Relaxed structures from a DFT study of an adlayer of acac on Mo(111)

They can include metastable forms and reference structures, such as a clean host or a free molecule. Learned potentials proposed many of the starting structures, and made any amorphous part.

A slab (C10H14Mo84O4), relaxed in rev-vdW-DF2 with the first 42 atoms held:
112
Lattice="11.7814 0 0 -5.8907 10.203 0 0 0 30" pbc="T T F"
Mo 9.257 0.486 6
Mo 1.683 1.943 6
Mo 5.891 3.401 6
Mo -1.683 4.859 6
Mo 2.525 6.316 6
Mo 6.732 7.774 6
Mo -0.841 9.231 6
Mo 6.732 0.972 6.909
Mo -0.841 2.429 6.909
Mo 3.366 3.887 6.909
Mo 7.574 5.344 6.909
Mo 0 6.802 6.909
Mo 4.208 8.26 6.909
Mo -3.366 9.717 6.909
Mo 0 0 7.818
Mo 4.208 1.458 7.818
Mo 8.415 2.915 7.818
Mo 0.842 4.373 7.818
Mo 5.049 5.83 7.818
Mo -2.525 7.288 7.818
Mo 1.683 8.745 7.818
Mo 9.257 0.486 8.727
Mo 1.683 1.943 8.727
Mo 5.891 3.401 8.727
Mo -1.683 4.859 8.727
Mo 2.525 6.316 8.727
Mo 6.732 7.774 8.727
Mo -0.841 9.231 8.727
Mo 6.732 0.972 9.636
Mo -0.841 2.429 9.636
Mo 3.366 3.887 9.636
Mo 7.574 5.344 9.636
Mo 0 6.802 9.636
Mo 4.208 8.26 9.636
Mo -3.366 9.717 9.636
Mo 0 0 10.545
Mo 4.208 1.458 10.545
Mo 8.415 2.915 10.545
Mo 0.842 4.373 10.545
Mo 5.049 5.83 10.545
Mo -2.525 7.288 10.545
Mo 1.683 8.745 10.545
Mo 9.255 0.486 11.466
Mo 1.688 1.939 11.465
Mo 5.881 3.398 11.468
Mo -1.683 4.862 11.469
Mo 2.53 6.317 11.469
Mo 6.734 7.776 11.477
Mo -0.845 9.237 11.475
Mo 6.714 0.987 12.371
Mo -0.846 2.428 12.371
Mo 3.376 3.882 12.358
Mo 7.568 5.34 12.386
Mo 0.005 6.802 12.391
Mo 4.204 8.257 12.396
Mo -3.357 9.713 12.36
Mo 4.208 1.452 13.349
Mo 8.401 2.898 13.282
Mo 0.859 4.362 13.273
Mo 5.037 5.821 13.308
Mo -2.537 7.303 13.309
Mo 1.68 8.768 13.301
Mo -5.874 10.197 13.297
Mo 1.69 1.933 14.143
Mo 9.261 0.496 14.198
Mo 5.871 3.38 14.23
Mo -1.694 4.849 14.224
Mo 2.485 6.271 14.227
Mo 6.715 7.823 14.242
Mo -0.848 9.247 14.204
Mo -0.863 2.423 15.013
Mo 7.564 5.329 15.005
Mo 0 6.822 15.015
Mo 4.161 8.248 15.022
Mo 6.713 0.981 15.088
Mo 3.386 3.879 15.088
Mo -3.338 9.722 15.112
Mo 5.079 5.891 15.748
Mo -2.515 7.216 15.749
Mo -0.039 0.078 15.84
Mo 0.754 4.326 15.81
Mo 1.7 8.725 15.786
Mo 8.379 2.978 15.857
Mo 4.192 1.48 16.03
O 7.036 0.143 17.031
O 3.148 3.077 17.024
O 2.771 0.213 17.109
C 1.808 3.123 17.426
C 5.755 0.33 17.53
C 1.492 0.564 17.513
H -0.78 8.466 17.485
H 5.963 9.003 17.487
O 7.426 2.858 17.612
H 1.313 5.306 17.593
C 1.099 1.907 17.712
H 5.73 4.836 18.009
C 5.444 1.606 18.124
C 6.229 2.77 18.129
C 1.491 4.36 18.228
C -0.675 9.3 18.209
C -5.17 9.66 18.184
H 0.163 2.043 18.26
H -4.48 8.914 18.607
H -1.645 9.481 18.684
H 4.563 1.628 18.771
C 5.733 4.023 18.776
H 0.597 4.238 18.853
H 2.346 4.669 18.852
H 0.055 8.982 18.977
H 5.93 10.03 18.962
H 4.724 3.915 19.189
H 6.433 4.359 19.556

A slab (C15H21Mo84O6), relaxed in rev-vdW-DF2 with the first 42 atoms held:
126
Lattice="11.7814 0 0 -5.8907 10.203 0 0 0 30" pbc="T T F"
Mo 9.257 0.486 6
Mo 1.683 1.943 6
Mo 5.891 3.401 6
Mo -1.683 4.859 6
Mo 2.525 6.316 6
Mo 6.732 7.774 6
Mo -0.841 9.231 6
Mo 6.732 0.972 6.909
Mo -0.841 2.429 6.909
Mo 3.366 3.887 6.909
Mo 7.574 5.344 6.909
Mo 0 6.802 6.909
Mo 4.208 8.26 6.909
Mo -3.366 9.717 6.909
Mo 0 0 7.818
Mo 4.208 1.458 7.818
Mo 8.415 2.915 7.818
Mo 0.842 4.373 7.818
Mo 5.049 5.83 7.818
Mo -2.525 7.288 7.818
Mo 1.683 8.745 7.818
Mo 9.257 0.486 8.727
Mo 1.683 1.943 8.727
Mo 5.891 3.401 8.727
Mo -1.683 4.859 8.727
Mo 2.525 6.316 8.727
Mo 6.732 7.774 8.727
Mo -0.841 9.231 8.727
Mo 6.732 0.972 9.636
Mo -0.841 2.429 9.636
Mo 3.366 3.887 9.636
Mo 7.574 5.344 9.636
Mo 0 6.802 9.636
Mo 4.208 8.26 9.636
Mo -3.366 9.717 9.636
Mo 0 0 10.545
Mo 4.208 1.458 10.545
Mo 8.415 2.915 10.545
Mo 0.842 4.373 10.545
Mo 5.049 5.83 10.545
Mo -2.525 7.288 10.545
Mo 1.683 8.745 10.545
Mo 9.252 0.495 11.458
Mo 1.683 1.951 11.471
Mo 5.895 3.404 11.475
Mo -1.688 4.857 11.472
Mo 2.523 6.313 11.47
Mo 6.731 7.768 11.474
Mo -0.848 9.223 11.467
Mo -0.83 2.442 12.345
Mo 6.719 0.976 12.353
Mo 3.372 3.885 12.376
Mo 7.567 5.33 12.387
Mo -0.004 6.801 12.383
Mo 4.207 8.247 12.363
Mo -3.357 9.716 12.376
Mo -0.005 0.025 13.276
Mo 4.212 1.459 13.266
Mo 8.402 2.923 13.325
Mo 0.853 4.362 13.306
Mo 5.049 5.8 13.315
Mo -2.555 7.251 13.297
Mo 1.665 8.767 13.272
Mo 9.258 0.488 14.11
Mo 1.693 1.91 14.208
Mo 5.884 3.403 14.238
Mo -1.688 4.88 14.173
Mo 2.491 6.324 14.182
Mo 6.747 7.76 14.156
Mo -0.825 9.218 14.221
Mo -0.835 2.459 15.04
Mo 0.017 6.787 15.03
Mo 4.201 8.277 14.975
Mo -3.365 9.685 15.01
Mo 6.712 0.976 15.064
Mo 3.346 3.84 15.151
Mo 7.537 5.287 15.214
Mo 0.885 4.421 15.805
Mo 1.75 8.777 15.832
Mo 5.835 10.185 15.82
Mo 4.108 1.354 15.902
Mo 8.476 2.809 15.855
Mo 4.966 5.943 15.864
Mo -2.476 7.351 15.862
O 7.494 1.332 17.043
O 10.169 2.277 17.018
O 6.666 6.171 17.02
O 8.533 4.507 17.069
C 3.872 3.075 17.423
C 8.072 0.135 17.473
C 10.476 1.024 17.518
C 2.66 4.009 17.464
C 7.529 7.103 17.529
H 6.1 8.674 17.473
H 0.921 0.945 17.648
O 3.768 6.106 17.632
H 0.586 8.742 17.573
O 3.523 1.764 17.723
H -0.543 4.445 17.749
C 9.465 0.072 17.779
C -2.502 5.353 17.771
H 1.828 3.442 17.923
H 5.91 2.739 18.028
H 5.507 4.463 17.999
C 2.834 5.327 18.019
C -3.001 6.64 18.033
C 5.108 3.467 18.214
C 6.855 8.255 18.184
C 1.217 9.46 18.226
C -0.007 1.048 18.291
H 3.889 9.392 18.344
C -1.3 4.823 18.473
H -4.214 9.03 18.488
H -2.439 7.291 18.708
H 0.433 10.066 18.708
H 0.113 2.037 18.762
H 1.261 6.591 18.762
H 1.723 8.831 18.97
H 0.036 0.276 19.067
H -1.576 3.956 19.096
H -0.842 5.601 19.095
C 1.966 5.834 19.14
H 6.264 7.919 19.06
H 4.852 3.428 19.291
H 1.398 5.031 19.624
H 2.612 6.325 19.885

A slab (C15H21Mo84O6), relaxed in rev-vdW-DF2 with the first 42 atoms held:
126
Lattice="11.7814 0 0 -5.8907 10.203 0 0 0 30" pbc="T T F"
Mo 9.257 0.486 6
Mo 1.683 1.943 6
Mo 5.891 3.401 6
Mo -1.683 4.859 6
Mo 2.525 6.316 6
Mo 6.732 7.774 6
Mo -0.841 9.231 6
Mo 6.732 0.972 6.909
Mo -0.841 2.429 6.909
Mo 3.366 3.887 6.909
Mo 7.574 5.344 6.909
Mo 0 6.802 6.909
Mo 4.208 8.26 6.909
Mo -3.366 9.717 6.909
Mo 0 0 7.818
Mo 4.208 1.458 7.818
Mo 8.415 2.915 7.818
Mo 0.842 4.373 7.818
Mo 5.049 5.83 7.818
Mo -2.525 7.288 7.818
Mo 1.683 8.745 7.818
Mo 9.257 0.486 8.727
Mo 1.683 1.943 8.727
Mo 5.891 3.401 8.727
Mo -1.683 4.859 8.727
Mo 2.525 6.316 8.727
Mo 6.732 7.774 8.727
Mo -0.841 9.231 8.727
Mo 6.732 0.972 9.636
Mo -0.841 2.429 9.636
Mo 3.366 3.887 9.636
Mo 7.574 5.344 9.636
Mo 0 6.802 9.636
Mo 4.208 8.26 9.636
Mo -3.366 9.717 9.636
Mo 0 0 10.545
Mo 4.208 1.458 10.545
Mo 8.415 2.915 10.545
Mo 0.842 4.373 10.545
Mo 5.049 5.83 10.545
Mo -2.525 7.288 10.545
Mo 1.683 8.745 10.545
Mo 9.267 0.483 11.469
Mo 1.672 1.941 11.478
Mo 5.89 3.398 11.455
Mo -1.678 4.862 11.475
Mo 2.523 6.313 11.47
Mo 6.724 7.771 11.476
Mo -0.839 9.234 11.455
Mo 6.744 0.97 12.34
Mo 3.362 3.865 12.34
Mo -0.848 2.44 12.391
Mo 7.578 5.346 12.396
Mo 0 6.795 12.368
Mo 4.228 8.252 12.377
Mo -3.396 9.709 12.359
Mo 4.2 1.446 13.294
Mo 8.425 2.905 13.265
Mo 0.838 4.362 13.338
Mo 5.033 5.814 13.304
Mo -2.537 7.302 13.288
Mo 1.699 8.759 13.293
Mo 5.87 10.193 13.327
Mo 2.535 6.289 14.145
Mo -0.864 9.237 14.118
Mo 9.224 0.487 14.194
Mo 1.647 1.937 14.215
Mo 5.912 3.389 14.157
Mo -1.695 4.838 14.236
Mo 6.725 7.734 14.25
Mo 3.396 3.792 15.038
Mo 7.567 5.3 15.044
Mo 0.007 6.841 15.018
Mo 6.721 0.984 15.059
Mo -0.895 2.451 15.13
Mo 4.204 8.222 15.107
Mo -3.4 9.722 15.071
Mo 4.221 1.363 15.814
Mo -2.434 7.306 15.827
Mo 1.601 8.741 15.817
Mo 5.856 10.191 15.802
Mo 8.382 2.964 15.886
Mo 0.937 4.524 15.88
Mo 4.99 5.727 15.898
O 5.908 1.013 17.037
O 3.252 8.149 17.046
O 3.913 4.149 17.067
O -2.619 10.093 17.065
O -0.739 1.417 17.187
C 3.568 6.801 17.293
C -1.952 8.91 17.433
C 2.653 4.538 17.5
H 0.858 3.221 17.57
C 2.423 5.915 17.571
H -3.571 7.354 17.595
C 0.405 9.974 17.561
H 5.762 6.365 17.733
O 8.775 3.099 17.812
C -0.553 8.951 17.757
H 8.304 0.392 18.137
H 1.547 6.308 18.102
C 1.786 3.515 18.168
C 4.764 6.649 18.234
C -2.828 7.97 18.227
H 2.337 2.569 18.272
H -0.196 8.104 18.35
C -0.666 1.403 18.499
H 1.273 0.47 18.581
C 1.515 10.143 18.585
H 4.989 7.621 18.696
H -2.238 7.25 18.811
H 5.794 9.574 18.831
H -3.508 8.52 18.898
C 9.275 3.045 19.004
H 4.605 5.883 19.004
H 1.802 9.181 19.031
C 0.28 0.386 19.061
H 1.402 3.85 19.143
C 10.369 2.236 19.34
H 7.055 0.616 19.387
H 8.557 4.923 19.732
C 8.555 3.863 20.036
H 0.388 0.471 20.15
H 7.498 3.552 20.082
H -1.161 2.185 20.401
H 9.005 3.772 21.031

A slab (C15H21Mo84O6), relaxed in rev-vdW-DF2 with the first 42 atoms held:
126
Lattice="11.7814 0 0 -5.8907 10.203 0 0 0 30" pbc="T T F"
Mo 9.257 0.486 6
Mo 1.683 1.943 6
Mo 5.891 3.401 6
Mo -1.683 4.859 6
Mo 2.525 6.316 6
Mo 6.732 7.774 6
Mo -0.841 9.231 6
Mo 6.732 0.972 6.909
Mo -0.841 2.429 6.909
Mo 3.366 3.887 6.909
Mo 7.574 5.344 6.909
Mo 0 6.802 6.909
Mo 4.208 8.26 6.909
Mo -3.366 9.717 6.909
Mo 0 0 7.818
Mo 4.208 1.458 7.818
Mo 8.415 2.915 7.818
Mo 0.842 4.373 7.818
Mo 5.049 5.83 7.818
Mo -2.525 7.288 7.818
Mo 1.683 8.745 7.818
Mo 9.257 0.486 8.727
Mo 1.683 1.943 8.727
Mo 5.891 3.401 8.727
Mo -1.683 4.859 8.727
Mo 2.525 6.316 8.727
Mo 6.732 7.774 8.727
Mo -0.841 9.231 8.727
Mo 6.732 0.972 9.636
Mo -0.841 2.429 9.636
Mo 3.366 3.887 9.636
Mo 7.574 5.344 9.636
Mo 0 6.802 9.636
Mo 4.208 8.26 9.636
Mo -3.366 9.717 9.636
Mo 0 0 10.545
Mo 4.208 1.458 10.545
Mo 8.415 2.915 10.545
Mo 0.842 4.373 10.545
Mo 5.049 5.83 10.545
Mo -2.525 7.288 10.545
Mo 1.683 8.745 10.545
Mo 9.257 0.489 11.47
Mo 1.677 1.94 11.469
Mo 5.894 3.406 11.467
Mo -1.689 4.867 11.483
Mo 2.523 6.316 11.458
Mo 6.734 7.764 11.477
Mo -0.846 9.224 11.473
Mo 3.373 3.867 12.339
Mo 6.733 0.968 12.383
Mo -0.848 2.412 12.394
Mo 7.574 5.356 12.389
Mo -0.015 6.798 12.373
Mo 4.222 8.262 12.356
Mo -3.377 9.699 12.366
Mo 4.181 1.448 13.281
Mo 8.411 2.946 13.293
Mo 0.85 4.358 13.291
Mo 5.051 5.835 13.316
Mo 1.703 8.742 13.278
Mo 5.892 10.189 13.29
Mo -2.553 7.281 13.364
Mo 2.505 6.307 14.103
Mo 9.239 0.476 14.219
Mo 1.643 1.947 14.194
Mo 5.926 3.396 14.16
Mo -1.684 4.833 14.175
Mo 6.751 7.764 14.246
Mo -0.833 9.234 14.184
Mo 6.691 0.963 15.011
Mo -0.855 2.398 15.043
Mo 3.395 3.853 15.023
Mo 0 6.8 15.008
Mo 4.225 8.27 15.046
Mo -3.376 9.741 15.076
Mo 7.492 5.358 15.189
Mo 4.224 1.441 15.771
Mo 0.836 4.414 15.838
Mo 1.648 8.665 15.832
Mo 8.439 2.814 15.857
Mo 4.925 5.808 15.852
Mo 5.873 10.171 15.883
Mo -2.494 7.346 15.982
O -2.989 5.578 16.906
O 3.117 0.179 17.038
O 3.631 4.59 17.014
O 4.062 7.362 16.989
O 6.364 4.908 17.085
C 2.744 7.455 17.445
C -2.358 9.098 17.442
H 1.145 3.067 17.549
C 9.142 4.393 17.511
C 2.4 4.92 17.534
H -0.258 9.6 17.475
H -0.571 4.883 17.564
H 2.277 9.65 17.59
H 4.893 2.634 17.656
C 6.724 3.786 17.723
O -5.408 9.45 17.661
C 2.033 6.256 17.787
C 8.08 3.588 18.026
C -1.01 9.13 18.137
C 1.761 3.748 18.231
C -1.345 4.457 18.243
C -3.357 8.315 18.167
C 2.516 8.723 18.233
C -4.724 8.515 18.294
C 5.662 2.967 18.384
H 1.13 6.397 18.387
H -0.668 8.116 18.397
H 2.544 3.067 18.598
H -1.031 3.472 18.606
H 8.347 2.762 18.692
H 5.409 7.222 18.742
H 3.443 9.038 18.739
H -2.95 7.543 18.825
H 6.093 2.087 18.88
H 1.696 8.63 18.957
H 5.112 3.579 19.12
H 1.112 4.049 19.061
H -1.405 5.163 19.099
H -1.083 9.726 19.071
C 6.264 7.68 19.259
H 6.882 6.894 19.712
H 5.862 8.324 20.059

A slab (C15H21Mo84O6), relaxed in rev-vdW-DF2 with the first 42 atoms held:
126
Lattice="11.7814 0 0 -5.8907 10.203 0 0 0 30" pbc="T T F"
Mo 9.257 0.486 6
Mo 1.683 1.943 6
Mo 5.891 3.401 6
Mo -1.683 4.859 6
Mo 2.525 6.316 6
Mo 6.732 7.774 6
Mo -0.841 9.231 6
Mo 6.732 0.972 6.909
Mo -0.841 2.429 6.909
Mo 3.366 3.887 6.909
Mo 7.574 5.344 6.909
Mo 0 6.802 6.909
Mo 4.208 8.26 6.909
Mo -3.366 9.717 6.909
Mo 0 0 7.818
Mo 4.208 1.458 7.818
Mo 8.415 2.915 7.818
Mo 0.842 4.373 7.818
Mo 5.049 5.83 7.818
Mo -2.525 7.288 7.818
Mo 1.683 8.745 7.818
Mo 9.257 0.486 8.727
Mo 1.683 1.943 8.727
Mo 5.891 3.401 8.727
Mo -1.683 4.859 8.727
Mo 2.525 6.316 8.727
Mo 6.732 7.774 8.727
Mo -0.841 9.231 8.727
Mo 6.732 0.972 9.636
Mo -0.841 2.429 9.636
Mo 3.366 3.887 9.636
Mo 7.574 5.344 9.636
Mo 0 6.802 9.636
Mo 4.208 8.26 9.636
Mo -3.366 9.717 9.636
Mo 0 0 10.545
Mo 4.208 1.458 10.545
Mo 8.415 2.915 10.545
Mo 0.842 4.373 10.545
Mo 5.049 5.83 10.545
Mo -2.525 7.288 10.545
Mo 1.683 8.745 10.545
Mo 9.267 0.482 11.47
Mo 1.672 1.941 11.478
Mo 5.89 3.398 11.455
Mo -1.678 4.863 11.474
Mo 2.522 6.313 11.469
Mo 6.723 7.771 11.476
Mo -0.839 9.235 11.455
Mo 6.743 0.97 12.341
Mo 3.361 3.865 12.343
Mo -0.847 2.44 12.39
Mo 7.577 5.346 12.394
Mo -0.002 6.795 12.367
Mo 4.228 8.253 12.378
Mo -3.396 9.709 12.358
Mo 4.199 1.447 13.296
Mo 8.424 2.905 13.261
Mo 0.839 4.363 13.337
Mo 5.031 5.815 13.303
Mo -2.539 7.304 13.285
Mo 1.701 8.76 13.294
Mo 5.869 10.191 13.331
Mo 2.538 6.292 14.146
Mo -0.863 9.235 14.121
Mo 9.224 0.49 14.201
Mo 1.65 1.931 14.216
Mo 5.91 3.392 14.154
Mo -1.705 4.838 14.237
Mo 6.724 7.735 14.251
Mo 7.563 5.3 15.042
Mo 0.006 6.839 15.012
Mo 6.722 0.984 15.057
Mo -0.888 2.456 15.125
Mo 3.388 3.79 15.052
Mo 4.201 8.221 15.113
Mo -3.4 9.723 15.074
Mo 4.226 1.36 15.817
Mo 0.943 4.511 15.846
Mo -2.43 7.31 15.824
Mo 1.6 8.726 15.819
Mo 5.859 10.199 15.805
Mo 8.385 2.965 15.883
Mo 4.997 5.73 15.896
O 5.918 1.022 17.041
O 3.979 4.137 17.056
O 3.235 8.11 17.051
O -2.6 10.081 17.061
O -0.67 1.478 17.182
C 3.56 6.766 17.304
C -1.925 8.895 17.422
C 2.709 4.477 17.523
C 2.442 5.853 17.585
H -3.541 7.342 17.618
C 0.41 9.997 17.585
H 5.772 6.378 17.716
O 8.79 3.111 17.804
C -0.526 8.961 17.767
H 2.198 2.446 18.001
H 8.332 0.395 18.1
H 1.555 6.224 18.115
C 4.771 6.634 18.229
C -2.794 7.965 18.236
C 2.057 3.456 18.413
H -0.161 8.12 18.364
C -0.624 1.454 18.493
H 0.973 3.644 18.525
H 1.276 0.442 18.571
C 1.548 10.165 18.576
H 4.98 7.608 18.694
H -2.198 7.25 18.82
H -3.467 8.521 18.91
H 5.754 9.613 18.883
C 9.306 3.086 18.99
H 4.64 5.86 18.996
H 1.831 9.205 19.029
C 0.29 0.414 19.068
C 10.408 2.291 19.329
H 7.116 0.655 19.375
H 2.493 3.487 19.43
H 8.601 4.978 19.693
C 8.592 3.922 20.013
H 7.534 3.618 20.066
H 0.421 0.53 20.153
H -1.121 2.248 20.39
H 9.047 3.843 21.008

A slab (C20H28Mo84O8), relaxed in rev-vdW-DF2 with the first 42 atoms held:
140
Lattice="11.7814 0 0 -5.8907 10.203 0 0 0 30" pbc="T T F"
Mo 9.257 0.486 6
Mo 1.683 1.943 6
Mo 5.891 3.401 6
Mo -1.683 4.859 6
Mo 2.525 6.316 6
Mo 6.732 7.774 6
Mo -0.841 9.231 6
Mo 6.732 0.972 6.909
Mo -0.841 2.429 6.909
Mo 3.366 3.887 6.909
Mo 7.574 5.344 6.909
Mo 0 6.802 6.909
Mo 4.208 8.26 6.909
Mo -3.366 9.717 6.909
Mo 0 0 7.818
Mo 4.208 1.458 7.818
Mo 8.415 2.915 7.818
Mo 0.842 4.373 7.818
Mo 5.049 5.83 7.818
Mo -2.525 7.288 7.818
Mo 1.683 8.745 7.818
Mo 9.257 0.486 8.727
Mo 1.683 1.943 8.727
Mo 5.891 3.401 8.727
Mo -1.683 4.859 8.727
Mo 2.525 6.316 8.727
Mo 6.732 7.774 8.727
Mo -0.841 9.231 8.727
Mo 6.732 0.972 9.636
Mo -0.841 2.429 9.636
Mo 3.366 3.887 9.636
Mo 7.574 5.344 9.636
Mo 0 6.802 9.636
Mo 4.208 8.26 9.636
Mo -3.366 9.717 9.636
Mo 0 0 10.545
Mo 4.208 1.458 10.545
Mo 8.415 2.915 10.545
Mo 0.842 4.373 10.545
Mo 5.049 5.83 10.545
Mo -2.525 7.288 10.545
Mo 1.683 8.745 10.545
Mo 9.257 0.491 11.474
Mo 1.687 1.946 11.459
Mo 5.904 3.396 11.472
Mo -1.68 4.856 11.47
Mo 2.516 6.325 11.463
Mo 6.726 7.768 11.458
Mo -0.835 9.233 11.469
Mo 3.384 3.88 12.343
Mo -3.352 9.701 12.335
Mo 6.733 0.976 12.367
Mo -0.848 2.443 12.386
Mo 7.592 5.332 12.354
Mo -0.016 6.805 12.366
Mo 4.205 8.249 12.378
Mo 4.23 1.454 13.313
Mo 8.434 2.92 13.338
Mo 0.836 4.373 13.301
Mo 5.046 5.819 13.296
Mo -2.528 7.284 13.304
Mo 1.669 8.752 13.324
Mo -5.888 10.198 13.289
Mo 1.698 1.938 14.126
Mo 2.502 6.329 14.145
Mo 6.72 7.736 14.148
Mo 9.246 0.511 14.174
Mo 5.903 3.4 14.193
Mo -1.696 4.875 14.215
Mo -0.86 9.189 14.189
Mo 3.373 3.868 15.039
Mo -3.372 9.7 15.041
Mo 6.749 0.979 15.116
Mo -0.801 2.446 15.114
Mo 7.574 5.341 15.077
Mo -0.024 6.806 15.108
Mo 4.22 8.232 15.082
Mo 0.074 0.005 15.761
Mo 4.071 1.385 15.829
Mo 0.913 4.462 15.811
Mo 8.46 2.842 15.933
Mo 4.989 5.791 15.851
Mo -2.609 7.204 15.924
Mo 1.741 8.745 15.855
O 6.684 0.103 17.005
O 0.066 1.664 17.048
O 2.644 4.274 16.963
O 6.756 5.254 17.029
O -4.113 9.572 16.962
O 0.434 6.086 17.106
O 3.473 9.115 17.077
C 2.791 0.268 17.421
C 7.47 6.369 17.429
C 7.375 1.241 17.48
C 3.438 5.314 17.543
H 5.742 7.675 17.571
O 9.084 3.811 17.736
H 5.5 2.239 17.814
C 1.344 6.806 17.85
H -1.749 8.841 17.792
C 1.029 2.055 17.905
C 2.272 1.489 18.024
C -2.977 6.182 17.991
C 2.666 6.471 17.979
C 3.602 10.086 17.992
C 8.666 0.974 18.101
H 0.046 3.932 18.247
C 6.585 7.316 18.193
H 0.013 8.455 18.322
C -2.167 9.706 18.336
C 6.449 2.061 18.353
H 4.881 3.946 18.442
C -2.528 4.887 18.387
H 5.693 9.786 18.512
H 6.874 3.045 18.592
H 3.23 7.142 18.631
H -4.655 8.188 18.56
H 4.573 0.113 18.672
C 4.175 4.72 18.749
H -2.714 6.961 18.716
H 2.918 1.954 18.774
C 0.589 3.153 18.81
C 0.714 7.778 18.816
H 8.953 1.694 18.867
C 4.708 9.886 18.99
H 6.174 6.761 19.055
H -2.706 9.34 19.233
H 6.225 1.53 19.299
H 1.43 3.616 19.34
H 4.734 5.494 19.289
H 1.482 8.386 19.314
H -0.121 2.749 19.547
H 3.451 4.279 19.46
H 0.156 7.222 19.591
H 4.534 8.96 19.564
H 10.645 0.524 19.693
C -1.933 4.796 19.776
H -0.943 5.277 19.815
H -1.837 3.751 20.087
H -2.582 5.327 20.489

A slab (C20H28Mo84O8), relaxed in rev-vdW-DF2 with the first 42 atoms held:
140
Lattice="11.7814 0 0 -5.8907 10.203 0 0 0 30" pbc="T T F"
Mo 9.257 0.486 6
Mo 1.683 1.943 6
Mo 5.891 3.401 6
Mo -1.683 4.859 6
Mo 2.525 6.316 6
Mo 6.732 7.774 6
Mo -0.841 9.231 6
Mo 6.732 0.972 6.909
Mo -0.841 2.429 6.909
Mo 3.366 3.887 6.909
Mo 7.574 5.344 6.909
Mo 0 6.802 6.909
Mo 4.208 8.26 6.909
Mo -3.366 9.717 6.909
Mo 0 0 7.818
Mo 4.208 1.458 7.818
Mo 8.415 2.915 7.818
Mo 0.842 4.373 7.818
Mo 5.049 5.83 7.818
Mo -2.525 7.288 7.818
Mo 1.683 8.745 7.818
Mo 9.257 0.486 8.727
Mo 1.683 1.943 8.727
Mo 5.891 3.401 8.727
Mo -1.683 4.859 8.727
Mo 2.525 6.316 8.727
Mo 6.732 7.774 8.727
Mo -0.841 9.231 8.727
Mo 6.732 0.972 9.636
Mo -0.841 2.429 9.636
Mo 3.366 3.887 9.636
Mo 7.574 5.344 9.636
Mo 0 6.802 9.636
Mo 4.208 8.26 9.636
Mo -3.366 9.717 9.636
Mo 0 0 10.545
Mo 4.208 1.458 10.545
Mo 8.415 2.915 10.545
Mo 0.842 4.373 10.545
Mo 5.049 5.83 10.545
Mo -2.525 7.288 10.545
Mo 1.683 8.745 10.545
Mo 9.255 0.493 11.469
Mo 1.686 1.946 11.46
Mo 5.901 3.398 11.476
Mo -1.679 4.856 11.469
Mo 2.518 6.324 11.462
Mo 6.723 7.768 11.461
Mo -0.837 9.234 11.467
Mo 3.383 3.88 12.347
Mo -3.355 9.7 12.333
Mo 6.732 0.976 12.365
Mo -0.849 2.443 12.384
Mo 7.59 5.332 12.356
Mo -0.017 6.809 12.361
Mo 4.2 8.253 12.378
Mo 4.229 1.45 13.312
Mo 8.435 2.924 13.336
Mo 0.835 4.374 13.299
Mo 5.042 5.824 13.308
Mo -2.529 7.282 13.305
Mo 1.666 8.756 13.316
Mo 5.889 10.198 13.291
Mo 1.697 1.934 14.126
Mo 2.497 6.333 14.14
Mo 6.711 7.739 14.149
Mo 9.241 0.522 14.171
Mo 5.908 3.385 14.201
Mo -1.686 4.878 14.217
Mo -0.856 9.19 14.185
Mo 3.376 3.867 15.033
Mo -3.377 9.696 15.032
Mo 6.754 0.987 15.121
Mo -0.796 2.447 15.115
Mo 7.568 5.337 15.072
Mo -0.022 6.799 15.114
Mo 4.197 8.252 15.092
Mo 0.073 0.006 15.766
Mo 4.064 1.384 15.828
Mo 0.928 4.455 15.805
Mo 5.004 5.812 15.826
Mo 8.465 2.855 15.937
Mo -2.621 7.209 15.926
Mo 1.71 8.7 15.881
O 6.662 0.088 17.006
O 2.654 4.26 17.02
O 6.754 5.3 17.024
O 0.472 6.106 17.045
O -4.105 9.559 16.957
O 0.078 1.669 17.055
O 3.478 9.113 17.092
C 2.8 0.255 17.414
C 7.479 6.408 17.437
C 7.348 1.224 17.477
C 1.426 7.066 17.54
H 5.764 7.725 17.605
O 9.081 3.824 17.737
H -1.687 8.858 17.729
H 5.479 2.255 17.815
C 3.263 5.245 17.758
C 1.044 2.048 17.913
C 2.724 6.504 17.905
C 2.283 1.469 18.031
C -2.97 6.198 17.994
C 3.598 10.099 17.986
C 8.648 0.98 18.085
C 6.596 7.34 18.223
C 6.429 2.057 18.348
H 0.104 3.953 18.263
H 5.077 4.172 18.324
C -2.133 9.692 18.302
C -2.522 4.904 18.383
H 5.687 9.803 18.52
H 6.875 3.03 18.591
H 3.305 7.157 18.56
H -4.639 8.194 18.626
H -0.149 8.157 18.568
H 4.593 0.109 18.651
H -2.691 6.974 18.716
H 8.931 1.71 18.844
H 2.93 1.92 18.789
C 0.622 3.151 18.821
C 4.236 4.703 18.778
C 0.837 7.74 18.784
C 4.702 9.925 18.992
H 6.171 6.761 19.063
H 1.484 8.56 19.13
H -2.655 9.285 19.191
H 6.2 1.527 19.293
H 1.467 3.59 19.366
H 3.702 3.991 19.433
H 4.628 5.508 19.41
H -0.104 2.759 19.549
H 0.735 7.009 19.611
H 4.519 9.017 19.594
H 10.642 0.583 19.67
C -1.911 4.82 19.765
H -0.94 5.341 19.795
H -1.776 3.778 20.07
H -2.571 5.324 20.487
